Relaxed structures: Pnma Cd2GeAs4(101) on Fd-3m Si(100)

1 cell of Cd2GeAs4(101) on 8 of Si(100), with [010] along [011]; the film is strained by +4.9% and +3.6% in the plane and −3.1% along its normal. The learned potential PET-MAD placed the film on the substrate, for up to three pairs of terminations. DFT then relaxed up to 6 Å on each side of the interface, with the rest of the substrate held and the rest of the film rigid, and the same atoms of each slab alone.

The interface (64 As, 32 Cd, 16 Ge, 16 H and 136 Si atoms), relaxed in r2SCAN+rVV10:
264
Lattice="7.6806 0 0 0 15.3612 0 0 0 61.44" pbc="T T F"
H 1.923 1.659 6.744
H 5.763 1.659 6.744
H 1.923 5.5 6.744
H 5.763 5.5 6.744
H 1.923 9.34 6.744
H 5.763 9.34 6.744
H 1.923 13.18 6.744
H 5.763 13.18 6.744
H 1.915 3.691 7.894
H 5.755 3.691 7.894
H 1.915 7.531 7.894
H 5.755 7.531 7.894
H 1.915 11.371 7.894
H 5.755 11.371 7.894
H 1.915 15.211 7.894
H 5.755 15.211 7.894
Si 1.92 2.223 8.118
Si 5.76 2.223 8.118
Si 1.92 6.063 8.118
Si 5.76 6.063 8.118
Si 1.92 9.904 8.118
Si 5.76 9.904 8.118
Si 1.92 13.744 8.118
Si 5.76 13.744 8.118
Si 3.839 1.895 9.409
Si 7.679 1.895 9.409
Si 3.839 5.736 9.409
Si 7.679 5.736 9.409
Si 3.839 9.576 9.409
Si 7.679 9.576 9.409
Si 3.839 13.416 9.409
Si 7.679 13.416 9.409
Si 0 3.818 10.765
Si 3.841 3.818 10.765
Si 0 7.658 10.765
Si 3.841 7.658 10.765
Si 0 11.498 10.765
Si 3.841 11.498 10.765
Si 0 15.339 10.765
Si 3.841 15.339 10.765
Si 1.92 0.002 12.121
Si 5.76 0.002 12.121
Si 1.92 3.842 12.121
Si 5.76 3.842 12.121
Si 1.92 7.683 12.121
Si 5.76 7.683 12.121
Si 1.92 11.523 12.121
Si 5.76 11.523 12.121
Si 1.92 1.92 13.476
Si 5.76 1.92 13.476
Si 1.92 5.76 13.476
Si 5.76 5.76 13.476
Si 1.92 9.601 13.476
Si 5.76 9.601 13.476
Si 1.92 13.441 13.476
Si 5.76 13.441 13.476
Si 0 1.92 14.834
Si 3.84 1.92 14.834
Si 0 5.76 14.834
Si 3.84 5.76 14.834
Si 0 9.601 14.834
Si 3.84 9.601 14.834
Si 0 13.441 14.834
Si 3.84 13.441 14.834
Si 0 0 16.192
Si 3.84 0 16.192
Si 0 3.84 16.192
Si 3.84 3.84 16.192
Si 0 7.681 16.192
Si 3.84 7.681 16.192
Si 0 11.521 16.192
Si 3.84 11.521 16.192
Si 1.92 0 17.549
Si 5.76 0 17.549
Si 1.92 3.84 17.549
Si 5.76 3.84 17.549
Si 1.92 7.681 17.549
Si 5.76 7.681 17.549
Si 1.92 11.521 17.549
Si 5.76 11.521 17.549
Si 1.92 1.92 18.907
Si 5.76 1.92 18.907
Si 1.92 5.76 18.907
Si 5.76 5.76 18.907
Si 1.92 9.601 18.907
Si 5.76 9.601 18.907
Si 1.92 13.441 18.907
Si 5.76 13.441 18.907
Si 0 1.92 20.265
Si 3.84 1.92 20.265
Si 0 5.76 20.265
Si 3.84 5.76 20.265
Si 0 9.601 20.265
Si 3.84 9.601 20.265
Si 0 13.441 20.265
Si 3.84 13.441 20.265
Si 0 0 21.623
Si 3.84 0 21.623
Si 0 3.84 21.623
Si 3.84 3.84 21.623
Si 0 7.681 21.623
Si 3.84 7.681 21.623
Si 0 11.521 21.623
Si 3.84 11.521 21.623
Si 1.92 0 22.98
Si 5.76 0 22.98
Si 1.92 3.84 22.98
Si 5.76 3.84 22.98
Si 1.92 7.681 22.98
Si 5.76 7.681 22.98
Si 1.92 11.521 22.98
Si 5.76 11.521 22.98
Si 1.92 1.92 24.338
Si 5.76 1.92 24.338
Si 1.92 5.76 24.338
Si 5.76 5.76 24.338
Si 1.92 9.601 24.338
Si 5.76 9.601 24.338
Si 1.92 13.441 24.338
Si 5.76 13.441 24.338
Si 3.841 1.921 25.612
Si 3.83 9.626 25.63
Si 3.825 13.424 25.637
Si 3.848 5.789 25.683
Si 0.011 1.906 25.752
Si 0.007 5.775 25.787
Si 7.675 9.611 25.768
Si 0.006 13.432 25.764
Si 3.77 0.004 26.894
Si 3.938 3.816 26.94
Si 3.8 7.758 26.992
Si 3.772 11.51 26.972
Si 0.114 3.824 27.157
Si 7.67 7.715 27.207
Si 7.6 11.514 27.191
Si 0.026 15.354 27.157
Si 5.62 15.261 28.257
Si 5.792 3.715 28.399
Si 2.15 3.776 28.429
Si 1.935 11.553 28.435
Si 2.03 0.07 28.468
Si 1.996 7.748 28.516
Si 5.636 7.806 28.478
Si 5.558 11.5 28.477
Si 5.164 5.723 29.434
Si 5.272 1.758 29.617
Si 2.716 5.762 29.571
Si 4.95 13.444 29.628
Si 2.536 13.477 29.654
Si 2.82 1.925 29.771
Si 2.464 9.693 29.809
Si 4.919 9.662 29.864
As 7.045 0.872 30.966
As 6.662 6.843 31.116
Cd 0.961 5.145 31.387
Cd 4.084 5.553 31.872
As 1.541 10.492 32.001
Cd 1.461 13.65 31.955
Cd 5.596 14.089 31.956
As 5.399 10.561 32.115
As 2.876 1.747 32.355
Ge 6.824 1.97 33.041
As 4.725 3.303 33.041
As 1.18 3.334 33.217
As 7.294 9.72 33.441
Ge 3.416 9.867 33.517
Ge 7.063 7.239 33.564
As 3.333 7.386 33.652
As 1.076 14.263 34.512
As 5.086 14.253 34.524
Ge 3.093 0.466 34.64
As 6.904 0.475 35.073
As 1.402 6.84 35.076
As 5.184 6.848 35.16
Cd 4.874 4.146 35.579
Cd 1.58 4.216 35.706
As 3.233 10.608 35.879
As 3.194 2.149 36.469
Cd 1.145 12.406 36.547
Cd 5.255 12.411 36.545
Cd 1.412 8.755 37.016
Cd 4.977 8.752 37.016
As 7.036 3.658 37.094
As 7.034 10.545 37.508
Cd 1.108 1.701 38.119
Cd 5.284 1.702 38.114
As 1.18 14.316 38.488
As 5.218 14.316 38.487
As 3.198 5.33 38.614
Ge 7.038 5.406 38.839
As 1.347 6.922 39.027
As 5.05 6.924 39.029
As 3.193 11.186 39.587
Ge 7.036 11.237 39.833
Ge 3.2 13.676 39.82
As 7.038 13.725 40.061
As 1.209 2.628 40.634
As 5.189 2.632 40.631
Ge 3.198 4.146 40.817
As 7.041 4.224 41.04
As 1.374 10.597 41.166
As 5.015 10.595 41.162
Cd 1.444 7.844 41.541
Cd 4.947 7.849 41.543
As 3.199 14.368 42.145
Cd 1.145 0.791 42.641
Cd 5.255 0.797 42.638
As 3.194 5.896 42.563
Cd 1.412 12.502 43.11
Cd 4.977 12.498 43.11
As 7.036 7.405 43.187
As 7.034 14.291 43.602
Cd 1.108 5.448 44.212
Cd 5.284 5.449 44.208
As 1.18 2.701 44.581
As 5.218 2.702 44.581
As 3.198 9.076 44.707
Ge 7.038 9.153 44.932
As 1.347 10.669 45.12
As 5.05 10.671 45.122
As 3.193 14.933 45.681
Ge 3.2 2.061 45.913
Ge 7.036 14.983 45.927
As 7.038 2.11 46.155
As 1.209 6.375 46.728
As 5.189 6.379 46.724
Ge 3.198 7.892 46.911
As 7.041 7.971 47.134
As 1.374 14.343 47.259
As 5.015 14.342 47.255
Cd 1.444 11.591 47.635
Cd 4.947 11.596 47.636
As 3.199 2.754 48.238
Cd 1.145 4.538 48.734
Cd 5.255 4.543 48.731
As 3.194 9.642 48.656
Cd 1.412 0.888 49.203
Cd 4.977 0.884 49.203
As 7.036 11.152 49.281
As 7.035 2.713 49.741
Cd 1.124 9.199 50.301
Cd 5.231 9.243 50.338
As 5.131 6.427 50.714
As 3.283 12.896 50.659
As 1.165 6.443 50.759
Ge 7.084 12.919 50.948
As 1.373 14.406 51.093
As 5.148 14.443 51.104
As 3.15 3.118 51.933
Ge 3.156 5.626 52.074
Ge 6.996 3.259 52.151
As 6.97 5.843 52.277
As 1.32 10.472 52.698
As 5.179 10.366 52.796
Ge 3.263 12.032 52.974
As 7.061 11.892 53.207
Cd 1.666 0.083 53.539
Cd 4.761 0.095 53.547
As 1.302 2.749 53.557
As 5.012 2.762 53.55
Cd 5.209 7.848 53.696
Cd 1.838 8.281 53.912
As 3.279 6.268 54.447
As 3.234 13.66 54.782

The strained slab of Pnma Cd2GeAs4(101) alone (64 As, 32 Cd and 16 Ge atoms), relaxed in r2SCAN+rVV10:
112
Lattice="7.6806 0 0 0 15.3612 0 0 0 38.4" pbc="T T F"
As 7.023 15.05 7.259
As 7.063 7.115 7.577
Cd 5.63 5.102 8.142
Cd 1.3 5.537 8.371
As 1.102 10.59 8.496
As 5.108 10.611 8.487
Cd 0.843 13.251 8.495
Cd 5.471 13.273 8.499
As 3.168 1.481 8.833
Ge 7.051 1.355 9.053
As 1.302 3.02 9.25
As 5.09 2.916 9.351
As 3.075 7.536 9.764
Ge 3.107 10.118 9.904
Ge 6.935 7.729 9.959
As 6.937 10.246 10.145
As 1.238 14.273 10.953
As 5.162 14.313 10.962
Ge 3.183 0.449 11.103
As 1.239 6.94 11.334
As 4.939 6.923 11.287
As 7.064 0.476 11.38
Cd 1.356 4.128 11.733
Cd 4.887 4.177 11.777
As 3.139 10.633 12.314
As 3.138 2.199 12.791
Cd 1.089 12.456 12.869
Cd 5.199 12.461 12.867
Cd 1.356 8.805 13.338
Cd 4.921 8.802 13.338
As 6.98 3.708 13.416
As 6.978 10.595 13.83
Cd 1.052 1.751 14.441
Cd 5.228 1.752 14.436
As 1.124 14.366 14.81
As 5.162 14.366 14.809
As 3.142 5.38 14.936
Ge 6.983 5.456 15.161
As 1.291 6.972 15.348
As 4.994 6.974 15.351
As 3.138 11.236 15.909
Ge 3.144 13.726 16.142
Ge 6.98 11.287 16.155
As 6.982 13.775 16.383
As 1.153 2.678 16.956
As 5.133 2.682 16.953
Ge 3.143 4.196 17.139
As 6.986 4.274 17.362
As 1.318 10.646 17.487
As 4.959 10.645 17.484
Cd 1.388 7.894 17.863
Cd 4.891 7.899 17.865
As 3.143 14.418 18.467
As 3.138 5.946 18.885
Cd 1.089 0.841 18.962
Cd 5.199 0.847 18.96
Cd 4.921 12.548 19.432
Cd 1.356 12.552 19.432
As 6.98 7.455 19.509
As 6.978 14.341 19.924
Cd 1.052 5.498 20.534
Cd 5.228 5.499 20.53
As 1.124 2.751 20.903
As 5.162 2.752 20.903
As 3.142 9.126 21.029
Ge 6.983 9.203 21.254
As 1.291 10.719 21.442
As 4.994 10.721 21.444
As 3.138 14.983 22.003
Ge 3.144 2.111 22.235
Ge 6.98 15.034 22.248
As 6.982 2.16 22.477
As 1.153 6.425 23.05
As 5.133 6.429 23.046
Ge 3.143 7.942 23.233
As 6.986 8.021 23.455
As 1.318 14.393 23.581
As 4.959 14.392 23.577
Cd 1.388 11.641 23.957
Cd 4.891 11.646 23.958
As 3.143 2.804 24.56
As 3.138 9.692 24.978
Cd 1.089 4.588 25.056
Cd 5.199 4.593 25.053
Cd 1.356 0.938 25.525
Cd 4.921 0.934 25.525
As 6.98 11.201 25.602
As 6.979 2.764 26.063
Cd 1.068 9.249 26.623
Cd 5.176 9.293 26.66
As 5.075 6.477 27.036
As 3.227 12.946 26.981
As 1.109 6.493 27.081
Ge 7.028 12.969 27.27
As 1.317 14.457 27.414
As 5.092 14.493 27.426
As 3.094 3.168 28.255
Ge 3.1 5.676 28.396
Ge 6.94 3.309 28.473
As 6.914 5.893 28.599
As 1.264 10.522 29.02
As 5.123 10.416 29.118
Ge 3.208 12.082 29.295
As 7.006 11.942 29.529
Cd 1.61 0.133 29.861
Cd 4.705 0.145 29.869
As 1.246 2.799 29.878
As 4.956 2.812 29.872
Cd 5.153 7.898 30.017
Cd 1.782 8.331 30.233
As 3.223 6.318 30.769
As 3.178 13.71 31.103
